Relaxed crystal structures

SrMgHF3 (Cmc21), relaxed in HSE06:
{"group": "Cmc2_1", "cell": {"a": 3.953, "b": 14.287, "c": 5.623}, "sites": [["Sr", "4a", 0, 0.1606, 0], ["Mg", "4a", 0, 0.414, 0.0584], ["H", "4a", 0, 0.2998, 0.2476], ["F", "4a", 0, 0.0862, 0.5797], ["F", "4a", 0, 0.3346, 0.7725], ["F", "4a", 0, 0.4658, 0.3943]]}

SrMgH4 (Cmc21), relaxed in HSE06:
{"group": "Cmc2_1", "cell": {"a": 3.955, "b": 13.524, "c": 5.563}, "sites": [["Sr", "4a", 0, 0.1517, 0], ["Mg", "4a", 0, 0.4155, 0.0449], ["H", "4a", 0, 0.2999, 0.247], ["H", "4a", 0, 0.0753, 0.5763], ["H", "4a", 0, 0.3341, 0.7678], ["H", "4a", 0, 0.4611, 0.3874]]}

MgHF (Cmmm), relaxed in HSE06:
{"group": "Cmmm", "cell": {"a": 6.383, "b": 6.585, "c": 3.03}, "sites": [["Mg", "2a", 0, 0, 0], ["Mg", "2c", 0.5, 0, 0.5], ["H", "4g", 0.3048, 0, 0], ["F", "4j", 0, 0.197, 0.5]]}

MgHF (C2/m), relaxed in HSE06:
{"group": "C2/m", "cell": {"a": 14.641, "b": 3.031, "c": 14.278, "beta": 119.48}, "sites": [["Mg", "4i", 0.0817, 0, 0.187], ["Mg", "4i", 0.6956, 0, 0.3959], ["Mg", "4i", 0.6628, 0, 0.009], ["H", "4i", 0.2184, 0, 0.3222], ["H", "4i", 0.5607, 0, 0.2618], ["H", "4i", 0.8295, 0, 0.5308], ["F", "4i", 0.6156, 0, 0.1169], ["F", "4i", 0.9335, 0, 0.071], ["F", "4i", 0.2611, 0, 0.0769]]}

MgH2 (C2/m), relaxed in HSE06:
{"group": "C2/m", "cell": {"a": 14.145, "b": 2.998, "c": 13.984, "beta": 118.67}, "sites": [["Mg", "4i", 0.0769, 0, 0.1825], ["Mg", "4i", 0.6932, 0, 0.3943], ["Mg", "4i", 0.6636, 0, 0.0114], ["H", "4i", 0.2168, 0, 0.3178], ["H", "4i", 0.5541, 0, 0.2591], ["H", "4i", 0.8317, 0, 0.5294], ["H", "4i", 0.6139, 0, 0.1169], ["H", "4i", 0.9313, 0, 0.0665], ["H", "4i", 0.2622, 0, 0.0777]]}

Mg3H4F2 (C2/m), relaxed in HSE06:
{"group": "C2/m", "cell": {"a": 14.528, "b": 3.014, "c": 14.289, "beta": 119.34}, "sites": [["Mg", "4i", 0.0823, 0, 0.187], ["Mg", "4i", 0.6958, 0, 0.3959], ["Mg", "4i", 0.6647, 0, 0.0093], ["H", "4i", 0.2196, 0, 0.3226], ["H", "4i", 0.5605, 0, 0.2617], ["H", "4i", 0.8303, 0, 0.5312], ["F", "4i", 0.6174, 0, 0.1177], ["F", "4i", 0.9333, 0, 0.0711], ["H", "4i", 0.2604, 0, 0.0753]]}

Mg7H10F4 (C2/m), relaxed in HSE06:
{"group": "C2/m", "cell": {"a": 14.533, "b": 3.012, "c": 15.057, "beta": 91.33}, "sites": [["Mg", "4i", 0.0116, 0, 0.1547], ["Mg", "4i", 0.5035, 0, 0.3276], ["Mg", "2c", 0, 0, 0.5], ["Mg", "4i", 0.3399, 0, 0.0077], ["H", "4i", 0.9426, 0, 0.2672], ["H", "4i", 0.571, 0, 0.2164], ["H", "4i", 0.4374, 0, 0.4399], ["H", "4i", 0.0663, 0, 0.3878], ["H", "4i", 0.7774, 0, 0.0623], ["F", "4i", 0.4416, 0, 0.0975], ["F", "4i", 0.1024, 0, 0.0588]]}

Mg7H12F2 (C2/m), relaxed in HSE06:
{"group": "C2/m", "cell": {"a": 14.354, "b": 3.004, "c": 14.955, "beta": 94.64}, "sites": [["Mg", "4i", 0.0159, 0, 0.1537], ["Mg", "4i", 0.5077, 0, 0.3269], ["Mg", "2c", 0, 0, 0.5], ["Mg", "4i", 0.3415, 0, 0.0085], ["H", "4i", 0.9461, 0, 0.2616], ["H", "4i", 0.577, 0, 0.2191], ["H", "4i", 0.4378, 0, 0.4346], ["H", "4i", 0.0701, 0, 0.3925], ["H", "4i", 0.7807, 0, 0.0635], ["H", "4i", 0.4452, 0, 0.0981], ["F", "4i", 0.1037, 0, 0.0588]]}

Mg8H15F (Cm), relaxed in HSE06:
{"group": "Cm", "cell": {"a": 14.264, "b": 3.002, "c": 19.399, "beta": 115.85}, "sites": [["Mg", "2a", 0.0824, 0, 0.131], ["Mg", "2a", 0.9168, 0, 0.8714], ["Mg", "2a", 0.6472, 0, 0.2791], ["Mg", "2a", 0.3492, 0, 0.723], ["Mg", "2a", 0.2142, 0, 0.427], ["Mg", "2a", 0.7811, 0, 0.5749], ["Mg", "2a", 0.3469, 0, 0.0065], ["Mg", "2a", 0.6557, 0, 0.992], ["H", "2a", 0.0575, 0, 0.2233], ["H", "2a", 0.9393, 0, 0.778], ["H", "2a", 0.6713, 0, 0.187], ["H", "2a", 0.3271, 0, 0.8164], ["H", "2a", 0.6235, 0, 0.3715], ["H", "2a", 0.3718, 0, 0.6301], ["H", "2a", 0.2379, 0, 0.3346], ["H", "2a", 0.7581, 0, 0.6678], ["H", "2a", 0.8088, 0, 0.053], ["H", "2a", 0.1937, 0, 0.9444], ["H", "2a", 0.4885, 0, 0.0827], ["H", "2a", 0.5118, 0, 0.9182], ["H", "2a", 0.8046, 0, 0.4824], ["H", "2a", 0.1905, 0, 0.5196], ["H", "2a", 0.8726, 0, 0.9518], ["F", "2a", 0.1311, 0, 0.0503]]}

Mg4H7F (Cm), relaxed in HSE06:
{"group": "Cm", "cell": {"a": 14.385, "b": 3.005, "c": 19.265, "beta": 114.51}, "sites": [["Mg", "2a", 0.0824, 0, 0.131], ["Mg", "2a", 0.9208, 0, 0.8708], ["Mg", "2a", 0.6427, 0, 0.2786], ["Mg", "2a", 0.347, 0, 0.7221], ["Mg", "2a", 0.2073, 0, 0.4262], ["Mg", "2a", 0.7747, 0, 0.574], ["Mg", "2a", 0.3517, 0, 0.0086], ["Mg", "2a", 0.6627, 0, 0.9939], ["H", "2a", 0.0554, 0, 0.2233], ["H", "2a", 0.9362, 0, 0.7733], ["H", "2a", 0.6687, 0, 0.1864], ["H", "2a", 0.3314, 0, 0.8189], ["H", "2a", 0.6184, 0, 0.3718], ["H", "2a", 0.3644, 0, 0.6264], ["H", "2a", 0.2312, 0, 0.3331], ["H", "2a", 0.7563, 0, 0.6698], ["H", "2a", 0.8128, 0, 0.0551], ["H", "2a", 0.2024, 0, 0.9471], ["H", "2a", 0.4906, 0, 0.0832], ["F", "2a", 0.519, 0, 0.9176], ["H", "2a", 0.796, 0, 0.4798], ["H", "2a", 0.1853, 0, 0.5206], ["H", "2a", 0.8777, 0, 0.9533], ["F", "2a", 0.1342, 0, 0.0508]]}

Mg15H22F8 (C2/m), relaxed in HSE06:
{"group": "C2/m", "cell": {"a": 14.439, "b": 3.013, "c": 33.71, "beta": 103.49}, "sites": [["Mg", "2a", 0, 0, 0], ["Mg", "4i", 0.3887, 0, 0.0755], ["Mg", "4i", 0.7041, 0, 0.0682], ["Mg", "4i", 0.0936, 0, 0.1434], ["Mg", "4i", 0.6258, 0, 0.2229], ["Mg", "4i", 0.162, 0, 0.302], ["Mg", "4i", 0.6972, 0, 0.3812], ["Mg", "4i", 0.2324, 0, 0.4604], ["H", "4i", 0.8377, 0, 0.1004], ["H", "4i", 0.2547, 0, 0.0432], ["H", "4i", 0.0507, 0, 0.1953], ["H", "4i", 0.5852, 0, 0.2745], ["H", "4i", 0.1207, 0, 0.3536], ["H", "4i", 0.6559, 0, 0.4328], ["H", "4i", 0.1911, 0, 0.512], ["H", "4i", 0.6678, 0, 0.1715], ["H", "4i", 0.2029, 0, 0.2504], ["H", "4i", 0.7384, 0, 0.3296], ["H", "4i", 0.2737, 0, 0.4088], ["F", "4i", 0.5813, 0, 0.0268], ["F", "4i", 0.9321, 0, 0.0451], ["F", "4i", 0.5102, 0, 0.1173], ["F", "4i", 0.1613, 0, 0.0988]]}

Mg8H15F (Cm), relaxed in HSE06:
{"group": "Cm", "cell": {"a": 14.229, "b": 3.001, "c": 19.164, "beta": 114}, "sites": [["Mg", "2a", 0.0824, 0, 0.131], ["Mg", "2a", 0.9171, 0, 0.8721], ["Mg", "2a", 0.6545, 0, 0.2799], ["Mg", "2a", 0.3564, 0, 0.7241], ["Mg", "2a", 0.2252, 0, 0.4281], ["Mg", "2a", 0.792, 0, 0.5762], ["Mg", "2a", 0.341, 0, 0.0067], ["Mg", "2a", 0.6505, 0, 0.9921], ["H", "2a", 0.065, 0, 0.2284], ["H", "2a", 0.9444, 0, 0.7789], ["H", "2a", 0.6723, 0, 0.1832], ["H", "2a", 0.3302, 0, 0.8173], ["H", "2a", 0.6352, 0, 0.3756], ["H", "2a", 0.3813, 0, 0.6304], ["H", "2a", 0.2454, 0, 0.3324], ["H", "2a", 0.7674, 0, 0.6698], ["H", "2a", 0.7998, 0, 0.0532], ["H", "2a", 0.1911, 0, 0.9449], ["F", "2a", 0.484, 0, 0.0839], ["H", "2a", 0.5098, 0, 0.9196], ["H", "2a", 0.8151, 0, 0.4816], ["H", "2a", 0.2028, 0, 0.5227], ["H", "2a", 0.8678, 0, 0.9514], ["H", "2a", 0.1249, 0, 0.0478]]}

Mg7H12F2 (Cm), relaxed in HSE06:
{"group": "Cm", "cell": {"a": 14.376, "b": 3.006, "c": 14.952, "beta": 92.08}, "sites": [["Mg", "2a", 0.0159, 0, 0.1537], ["Mg", "2a", 0.5024, 0, 0.327], ["Mg", "2a", 0.9938, 0, 0.5003], ["Mg", "2a", 0.4896, 0, 0.6739], ["Mg", "2a", 0.9872, 0, 0.8483], ["Mg", "2a", 0.3478, 0, 0.0099], ["Mg", "2a", 0.6662, 0, 0.9927], ["H", "2a", 0.9425, 0, 0.2626], ["H", "2a", 0.5743, 0, 0.2182], ["H", "2a", 0.4318, 0, 0.4373], ["H", "2a", 0.0638, 0, 0.3902], ["H", "2a", 0.785, 0, 0.0646], ["H", "2a", 0.4483, 0, 0.0978], ["H", "2a", 0.0525, 0, 0.734], ["H", "2a", 0.4242, 0, 0.7874], ["H", "2a", 0.5565, 0, 0.5619], ["H", "2a", 0.9258, 0, 0.6123], ["H", "2a", 0.2298, 0, 0.9379], ["H", "2a", 0.9021, 0, 0.9452], ["F", "2a", 0.1085, 0, 0.0594], ["F", "2a", 0.5616, 0, 0.9032]]}

Mg7H12F2 (Cm), relaxed in r2SCAN:
{"group": "Cm", "cell": {"a": 14.332, "b": 3.005, "c": 14.945, "beta": 91.95}, "sites": [["Mg", "2a", 0.0159, 0, 0.1537], ["Mg", "2a", 0.5032, 0, 0.3273], ["Mg", "2a", 0.9947, 0, 0.501], ["Mg", "2a", 0.4901, 0, 0.6748], ["Mg", "2a", 0.9867, 0, 0.8493], ["Mg", "2a", 0.348, 0, 0.0107], ["Mg", "2a", 0.6662, 0, 0.9925], ["H", "2a", 0.9434, 0, 0.2633], ["H", "2a", 0.5746, 0, 0.2177], ["H", "2a", 0.433, 0, 0.438], ["H", "2a", 0.0642, 0, 0.3904], ["H", "2a", 0.7842, 0, 0.0647], ["H", "2a", 0.4484, 0, 0.0982], ["H", "2a", 0.0526, 0, 0.7353], ["H", "2a", 0.4242, 0, 0.7882], ["H", "2a", 0.5569, 0, 0.5626], ["H", "2a", 0.9269, 0, 0.6132], ["H", "2a", 0.2303, 0, 0.938], ["H", "2a", 0.9027, 0, 0.9466], ["F", "2a", 0.1077, 0, 0.0586], ["F", "2a", 0.5611, 0, 0.9039]]}

Mg7H12F2 (P2/m), relaxed in HSE06:
{"group": "P2/m", "cell": {"a": 10.105, "b": 3.009, "c": 14.291, "beta": 98.1}, "sites": [["Mg", "1a", 0, 0, 0], ["Mg", "2m", 0.4264, 0, 0.1448], ["Mg", "2m", 0.8555, 0, 0.2878], ["Mg", "2m", 0.2863, 0, 0.4305], ["Mg", "1f", 0, 0.5, 0.5], ["Mg", "2n", 0.7073, 0.5, 0.0734], ["Mg", "2n", 0.1436, 0.5, 0.2195], ["Mg", "2n", 0.5703, 0.5, 0.3574], ["F", "2m", 0.1764, 0, 0.9557], ["H", "2m", 0.598, 0, 0.1008], ["H", "2m", 0.0317, 0, 0.2476], ["H", "2m", 0.4592, 0, 0.3859], ["H", "2m", 0.8885, 0, 0.5278], ["H", "2m", 0.3184, 0, 0.6698], ["H", "2m", 0.7439, 0, 0.8083], ["F", "2n", 0.0572, 0.5, 0.0866], ["H", "2n", 0.4839, 0.5, 0.2276], ["H", "2n", 0.9112, 0.5, 0.3709], ["H", "2n", 0.3421, 0.5, 0.5132], ["H", "2n", 0.7692, 0.5, 0.6523], ["H", "2n", 0.2024, 0.5, 0.7957], ["H", "2n", 0.625, 0.5, 0.9402]]}

Mg7H12F2 (C2/m), relaxed in HSE06:
{"group": "C2/m", "cell": {"a": 32.139, "b": 3.009, "c": 4.549, "beta": 91.79}, "sites": [["Mg", "2a", 0, 0, 0], ["Mg", "4i", 0.5718, 0, 0.5005], ["Mg", "4i", 0.1411, 0, 0.0165], ["Mg", "4i", 0.7098, 0, 0.5337], ["F", "4i", 0.5276, 0, 0.7973], ["H", "4i", 0.0448, 0, 0.2985], ["H", "4i", 0.6135, 0, 0.2022], ["H", "4i", 0.0996, 0, 0.6981], ["H", "4i", 0.6685, 0, 0.8294], ["H", "4i", 0.1829, 0, 0.3282], ["H", "4i", 0.2405, 0, 0.7099]]}
